Crystal record: NaTiHfTe4 (Cm)

NaTiHfTe4 was built from NaCrHfTe4 (Cm; itself a constructed crystal) by replacing Cr by Ti.

Method
Our DFT code relaxed the cell in r2SCAN, with our DFT code's soft PAW datasets, plane waves to 500 eV, Gaussian smearing of 0.1 eV. That geometry also served for the hybrid HSE06 (our DFT code). A copy was also relaxed with PBEsol (our DFT code) and the machine-learned potential SevenNet-0.

Computing times, on virtual CPUs of a shared AMD EPYC server
Method | k-points | One run
r2SCAN (our DFT code) | 9×5×9 | 5.8 min on 1 CPU
r2SCAN (VASP) | 9×5×9 | not given
PBEsol (our DFT code) | 9×5×9 | 3.3 min on 1 CPU
OFR2 (VASP) | 9×5×9 | not given
HSE06 (our DFT code) | 9×5×9 | 3.6 min on 16 CPUs
SevenNet-0 | n/a | under 1 s on 1 CPU
PBEsol+DMFT (w2dynamics) | 10×6×10 | not given
One run is the wall time to compute the 7-atom cell from scratch, at fixed geometry with those k-points, plus any analysis of its bands, orbitals and charges, which differs between methods. DMFT's k-points and times are for primitive cells, which can have fewer atoms, and one run covers its bands and all the iterations of its loop.

HSE06 tends to make a metal's bands too wide and its moments too large, so a GGA is often nearer to measurement. The density of states is a broadened average over interpolated bands, and can be 20% or more from the value at the Fermi level itself.

Properties
Property | r2SCAN | HSE06 | PBEsol | SevenNet-0
Formation energy (eV/atom) | −0.961 | n/a | −0.794 | −0.863
Volume per atom (Å³) | 31.15 | n/a | 29.69 | 31.34
Bulk modulus (GPa) | n/a | n/a | n/a | 18
Density of states at E_F (states/eV per atom) | 0.62 | 0.45 | 0.63 | n/a

It has no band gap in r2SCAN, and the states at the Fermi level are mainly Ti d. It has none in HSE06 either. Dynamical mean-field theory (PBEsol+DMFT in w2dynamics; U = 3.7 eV and J = 0.57 eV on Ti d; a static U of 2 eV on Te p) describes the paramagnet at 600 K. Such results depend on U and J, and some true Mott insulators stay metals. The paramagnet is a Fermi liquid. It has a mass enhancement of 1.4 and no large unscreened d moment.

Stability
At 0 K, SevenNet-0 finds no imaginary vibration in a supercell of 28 atoms.

Structure
The crystal is monoclinic (Cm). Its primitive cell in extended XYZ format, in Å:
7
Lattice="0 3.9872 0 -0.882 0 6.8002 8.0342 -1.9936 0.0561" pbc="T T T"
Na 7.988 1.994 0.247
Ti 3.857 0 0.938
Te 1.848 0 2.908
Te 4.947 0 5.676
Te 1.487 1.994 6.376
Te 5.409 1.994 2.192
Hf 3.43 1.994 4.235